Relaxed surfaces of Hf9C8Hg5 (P-3m1)

Miller indices refer to the conventional cell with roughly a = 3.3 Å, c = 37.0 Å. A slab's termination, or an adsorbate's site, needn't be the most stable one. Unless it was free, the lattice is the bulk crystal's, which may come from another functional.

A (0001) slab (8 C, 9 Hf and 5 Hg atoms), relaxed in r2SCAN with the first 18 atoms held:
22
Lattice="3.2962 0 0 -1.6481 2.8546 0 0 0 49.2306" pbc="T T F"
Hf 0 1.903 12.626
C 1.648 0.952 13.768
Hf 0 0 15.231
C 0 1.903 16.494
Hf 1.648 0.952 17.866
C 0 0 19.177
Hf 0 1.903 20.521
C 1.648 0.952 21.851
Hf 0 0 23.187
C 0 1.903 24.523
Hf 1.648 0.952 25.852
C 0 0 27.197
Hf 0 1.903 28.508
C 1.648 0.952 29.879
Hf 0 0 31.143
C 0 1.903 32.606
Hf 1.648 0.952 33.747
Hg 0 0 36.084
Hg 0 0 7.397
Hg 0 0 10.285
Hg 0 0 38.898
Hg 0 0 41.92

A (0001) slab (16 C, 18 Hf and 10 Hg atoms), relaxed in r2SCAN:
44
Lattice="3.2962 0 0 0 5.7093 0 0 0 52.0875" pbc="T T F"
Hg 0 1.775 7.785
Hg 1.648 3.01 10.297
Hg 0 5.694 10.299
Hg 1.648 2.871 13.16
Hg 0 5.705 13.15
Hf 0 1.904 15.492
Hf 1.648 4.759 15.484
C 1.648 0.951 16.624
C 0 3.807 16.626
Hf 1.648 2.858 18.089
Hf 0 5.709 18.088
C 0 1.904 19.355
C 1.648 4.759 19.354
Hf 1.648 0.952 20.719
Hf 0 3.807 20.722
C 0 0 22.037
C 1.648 2.855 22.036
Hf 0 1.903 23.377
Hf 1.648 4.759 23.376
C 1.648 0.952 24.708
C 0 3.806 24.709
Hf 0 0 26.044
Hf 1.648 2.855 26.043
C 0 1.903 27.379
C 1.648 4.758 27.378
Hf 1.648 0.952 28.71
Hf 0 3.805 28.711
C 1.648 2.855 30.051
C 0 5.708 30.051
Hf 0 1.902 31.368
Hf 1.648 4.757 31.366
C 1.648 0.951 32.733
C 0 3.805 32.733
Hf 1.648 2.855 34
Hf 0 5.706 33.998
C 0 1.904 35.464
C 1.648 4.757 35.461
Hf 1.648 0.951 36.596
Hf 0 3.805 36.603
Hg 1.648 2.858 38.937
Hg 0 5.693 38.928
Hg 1.648 2.87 41.788
Hg 0 5.554 41.791
Hg 1.648 1.08 44.302

A (01-13) slab (32 C, 36 Hf and 20 Hg atoms), relaxed in r2SCAN with the first 49 atoms held:
88
Lattice="3.2962 0 0 -1.6481 38.0634 0 0 0 29.6286" pbc="T T F"
Hf 0 29.669 11.801
C 0 3.907 11.891
Hg 1.648 15.927 12.045
C 0 36.548 12.166
Hf 0 10.718 12.271
C 1.648 31.114 12.444
Hf 1.648 5.399 12.523
Hg 1.648 13.209 12.672
Hf 0 0 12.793
Hg 0 24.854 12.913
C 0 6.949 13.141
Hf 0 32.664 13.063
Hf 1.648 27.345 13.314
C 1.648 1.516 13.419
Hg 0 22.136 13.541
C 1.648 34.156 13.695
Hf 1.648 8.394 13.784
Hf 0 3.025 14.047
C 0 28.672 13.985
Hg 0 19.353 14.183
Hf 0 35.68 14.32
C 0 10.034 14.382
Hf 1.648 30.312 14.583
C 1.648 4.549 14.672
Hg 0 16.569 14.826
C 1.648 37.19 14.948
Hf 1.648 11.36 15.052
C 0 31.756 15.226
Hf 0 6.041 15.304
Hg 0 13.851 15.454
Hf 1.648 0.642 15.574
Hg 1.648 25.497 15.695
Hf 1.648 33.307 15.844
C 1.648 7.591 15.923
Hf 0 27.988 16.096
C 0 2.158 16.201
Hg 1.648 22.779 16.322
C 0 34.799 16.476
Hf 0 9.036 16.566
Hf 1.648 3.667 16.829
C 1.648 29.314 16.766
Hg 1.648 19.995 16.965
Hf 1.648 36.323 17.101
C 1.648 10.676 17.164
Hf 0 30.954 17.364
C 0 5.192 17.453
Hg 1.648 17.211 17.608
C 0 37.832 17.729
Hf 0 12.002 17.834
Hf 0 31.566 7.691
C 1.648 32.892 8.117
Hf 0 34.474 8.908
Hf 1.648 29.017 9.14
C 1.648 35.925 9.406
C 0 30.51 9.584
Hg 1.648 24.33 9.995
Hf 0 37.43 10.121
Hf 1.648 32.033 10.365
Hf 0 26.752 10.508
Hg 1.648 21.565 10.568
C 0 0.886 10.651
C 0 33.549 10.899
C 1.648 28.081 11.194
Hf 1.648 2.366 11.355
Hg 1.648 18.794 11.473
Hf 1.648 35.04 11.594
C 1.648 9.636 11.83
C 1.648 32.227 17.721
Hf 1.648 6.692 18.037
Hf 0 1.304 18.267
Hg 1.648 14.485 18.28
Hg 0 26.007 18.442
C 0 8.182 18.699
Hf 1.648 28.635 18.913
C 1.648 2.787 18.967
Hg 0 23.297 19.204
Hf 1.648 9.684 19.281
C 0 29.68 19.392
Hf 0 4.312 19.506
Hg 0 20.442 19.704
C 0 11.229 19.966
C 1.648 5.803 20.213
Hg 0 17.699 20.617
Hf 0 7.28 20.718
Hf 1.648 12.559 20.652
Hg 0 14.955 21.225
C 1.648 8.818 21.497
Hf 0 10.192 21.928

A (01-13) slab (32 C, 36 Hf and 20 Hg atoms), relaxed in r2SCAN with the first 32 atoms held:
88
Lattice="3.2962 0 0 -1.6481 38.0634 0 0 0 26.0054" pbc="T T F"
Hg 1.648 22.779 11.029
C 0 34.799 11.184
Hf 0 9.036 11.273
Hf 1.648 3.667 11.536
C 1.648 29.314 11.473
Hg 1.648 19.995 11.672
Hf 1.648 36.323 11.808
C 1.648 10.676 11.871
Hf 0 30.954 12.071
C 0 5.192 12.161
Hg 1.648 17.211 12.315
C 0 37.832 12.436
Hf 0 12.002 12.541
C 1.648 32.399 12.714
Hf 1.648 6.684 12.793
Hg 1.648 14.494 12.942
Hf 0 1.285 13.063
Hg 0 26.139 13.183
Hf 0 33.949 13.333
C 0 8.234 13.411
Hf 1.648 28.63 13.585
C 1.648 2.8 13.689
Hg 0 23.421 13.811
C 1.648 35.441 13.965
Hf 1.648 9.679 14.054
Hf 0 4.31 14.317
C 0 29.957 14.255
Hg 0 20.637 14.454
Hf 0 36.965 14.59
C 0 11.318 14.652
C 1.648 5.834 14.942
Hf 1.648 31.596 14.853
Hg 0 25.041 7.315
Hf 0 0.131 7.679
Hf 0 32.728 7.96
C 1.648 1.444 8.103
C 0 7.236 8.066
Hg -0.004 22.292 8.051
Hf 1.648 27.38 8.147
C 1.648 34.091 8.409
Hf 1.648 8.426 8.525
C 0 28.677 8.647
Hf 0 3.055 8.872
Hg -0.007 19.474 8.909
Hf 0 35.627 9.129
C 0 10.109 9.163
C 1.648 4.436 9.391
Hf 1.648 30.222 9.366
Hg -0.005 16.605 9.461
C 1.648 37.167 9.572
Hf 1.648 11.336 9.758
Hf 0 6.054 9.923
C 0 31.773 9.888
Hg 0 13.879 10.081
Hg 1.649 25.453 10.346
Hf 1.648 0.645 10.355
C 1.648 7.585 10.625
Hf 1.648 33.254 10.626
Hf 0 27.948 10.822
C 0 2.137 10.879
C 0 0.427 15.221
Hg 0 17.875 15.177
Hf 1.648 12.687 15.3
Hf 0 7.353 15.498
C 0 33.031 15.493
Hg -0.001 15.182 15.785
Hf 1.648 1.929 15.904
Hg 1.647 26.743 16.04
Hf 1.648 34.567 16.187
C 1.648 8.85 16.258
Hf 0 29.287 16.366
C 0 3.554 16.452
Hf 0 10.414 16.744
Hg 1.638 24.014 16.653
C 0 36.099 16.704
Hf 1.648 4.927 16.969
C 1.648 30.512 16.964
Hg 1.635 21.149 17.23
Hf 1.648 37.559 17.286
C 1.648 11.948 17.479
Hf 0 32.191 17.601
C 0 6.532 17.747
C 1.648 0.779 17.8
Hf 0 13.244 17.982
Hg 1.636 18.34 18.121
C 1.648 33.371 18.072
Hf 1.648 7.844 18.162
Hg 1.647 15.582 18.821

A (01-12) slab (32 C, 36 Hf and 20 Hg atoms), relaxed in r2SCAN with the first 34 atoms held:
88
Lattice="3.2962 0 0 0 37.5244 0 0 0 25.9378" pbc="T T F"
Hg 1.648 24.343 11.073
C 0 30.62 11.07
C 1.648 36.059 11.195
C 0 3.963 11.322
C 1.648 9.454 11.44
Hg 1.648 21.586 11.498
Hf 0 26.797 11.658
Hf 1.648 32.12 11.802
Hf 0 0 11.932
Hg 1.648 18.762 11.932
Hf 1.648 5.404 12.063
Hf 0 10.727 12.207
Hg 1.648 15.939 12.367
C 1.648 28.071 12.425
C 0 33.561 12.542
C 1.648 1.465 12.67
C 0 6.904 12.795
Hg 1.648 13.182 12.791
Hf 0 29.661 13.143
Hf 1.648 35.035 13.278
Hf 0 2.924 13.408
Hf 1.648 8.297 13.543
Hg 0 24.777 13.895
C 1.648 31.054 13.891
C 0 36.493 14.017
C 1.648 4.397 14.144
C 0 9.888 14.261
Hg 0 22.02 14.319
Hf 1.648 27.232 14.48
Hf 0 32.555 14.623
Hf 1.648 0.434 14.754
Hg 0 19.197 14.754
Hf 0 5.838 14.885
Hf 1.648 11.161 15.028
Hf 0 28.788 7.69
Hf 1.648 34.234 7.832
Hf 0 2.146 7.956
Hf 1.648 7.494 8.061
Hg 0 23.987 8.173
C 1.648 30.157 8.235
C 0 35.553 8.386
C 1.648 3.456 8.51
C 0 8.929 8.64
Hg 0 21.185 8.563
Hf 1.648 26.387 8.814
Hf 0 31.591 9.058
Hg 0 18.336 9.186
Hf 1.648 37.048 9.202
Hf 0 4.967 9.31
Hf 1.648 10.258 9.387
Hg 0 15.465 9.482
C 0 27.668 9.595
C 1.648 33.131 9.669
C 0 1.016 9.787
C 1.648 6.442 9.942
Hg 0 12.715 9.868
Hf 1.648 29.167 10.369
Hf 0 34.567 10.531
Hf 1.648 2.485 10.665
Hf 0 7.877 10.759
C 0 28.451 15.245
Hg 0 16.378 15.278
C 1.648 33.992 15.36
C 0 1.894 15.487
C 1.648 7.345 15.628
Hg 0 13.628 15.687
Hf 1.648 30.054 16.066
Hf 0 35.454 16.147
Hf 1.648 3.368 16.284
Hf 0 8.718 16.436
Hg 1.648 25.047 16.692
C 0 31.486 16.657
C 1.648 36.934 16.785
C 0 4.848 16.922
C 1.648 10.418 17.093
Hg 1.648 22.283 17.235
Hf 0 27.617 17.344
Hf 1.648 32.928 17.363
Hf 0 0.813 17.484
Hg 1.648 19.398 17.546
Hf 1.648 6.275 17.647
Hf 0 11.57 17.784
C 1.648 28.668 17.853
C 0 34.139 17.979
C 1.648 2.037 18.099
C 0 7.541 18.214
Hg 1.648 16.61 18.313
Hg 1.648 13.84 18.754
